Relaxed point defects in CuLuY2O6 (P-1)

Each is one defect in a periodic cell, named by the atoms that it adds and removes. Nearby atoms may have rearranged, and its site needn't be the most stable one. Unless it was free, the lattice is the bulk crystal's, which may come from another functional.

One O vacancy (Cu8Lu8O47Y16, net moment 2 μB), relaxed in r2SCAN:
79
Lattice="-5.4638 -5.3036 -6.7458 5.7457 -5.4207 6.7282 -8.2901 -5.3934 6.7348" pbc="T T T"
Cu -5.434 -5.281 -6.68
Lu -6.396 -5.604 -3.647
O -4.436 -6.592 -3.533
Y -4.356 -7.829 -1.585
Y -7.881 -7.87 -1.542
O -6.191 -6.293 -1.499
O -2.621 -6.316 -1.494
O -2.808 -3.745 -0.774
O -6.071 -9.096 -0.687
O -2.549 -9.097 -0.676
O -9.595 -9.017 -0.711
Cu -6.865 -5.359 -0.05
Cu -3.387 -5.38 -0.081
Cu -10.279 -10.658 0.046
Cu -6.734 -10.709 -0.014
Cu -3.215 -10.69 -0.013
Cu 0.114 -5.326 -0.031
O -7.509 -6.969 0.632
O -4.009 -6.988 0.603
O -0.565 -6.912 0.649
O -0.739 -1.565 0.982
Y 1.265 -8.089 1.292
O -7.461 -9.75 1.376
O -3.955 -9.74 1.37
O -4.11 -4.462 1.354
O -0.623 -4.402 1.355
O -0.323 -9.585 1.523
O -11.109 -9.549 1.521
Y -5.752 -8.196 1.535
Y -2.421 -2.963 1.539
Y -2.22 -8.254 1.563
Y -9.267 -8.223 1.552
Y 1.097 -2.856 1.566
O -2.387 -12.219 3.143
Lu -10.768 -10.982 3.098
O -9.032 -12.163 3.167
O -5.702 -12.086 3.151
O 1.185 -7.029 3.227
O -9.312 -6.755 3.195
O -2.332 -6.78 3.165
O -5.841 -6.708 3.167
Lu -0.575 -5.441 3.313
Lu -7.397 -10.699 3.394
Lu -3.982 -10.707 3.38
Lu -4.067 -5.394 3.43
O -2.168 -9.461 3.544
O -9.202 -9.426 3.543
O 1.198 -4.073 3.524
O -5.78 -4.001 3.543
O -5.68 -9.329 3.552
O -2.253 -4.072 3.555
Y -5.57 -13.225 5.119
Y -9.288 -7.902 5.149
Y -9.105 -13.264 5.151
Y -2.256 -7.913 5.151
Y -5.766 -7.844 5.173
O -3.893 -11.673 5.346
Y 1.224 -7.805 5.322
O -0.545 -6.346 5.334
O 2.973 -6.349 5.342
O -7.381 -11.692 5.379
O -7.567 -6.466 5.391
O -4.052 -6.433 5.362
O -7.322 -14.453 5.89
O -0.429 -9.167 6.012
O -4.001 -9.121 6.035
O -7.531 -9.114 6.052
Cu -4.629 -10.72 6.713
O -5.241 -12.283 7.443
O -1.893 -7.044 7.389
O 1.561 -7.006 7.394
O -5.409 -6.953 7.744
O -5.4 -9.782 8.083
O -1.83 -9.847 8.116
Y -3.634 -8.323 8.259
Y -0.156 -8.316 8.304
Lu -5.327 -10.852 10.016
Lu -1.827 -10.76 10.217
O -3.646 -9.468 10.261
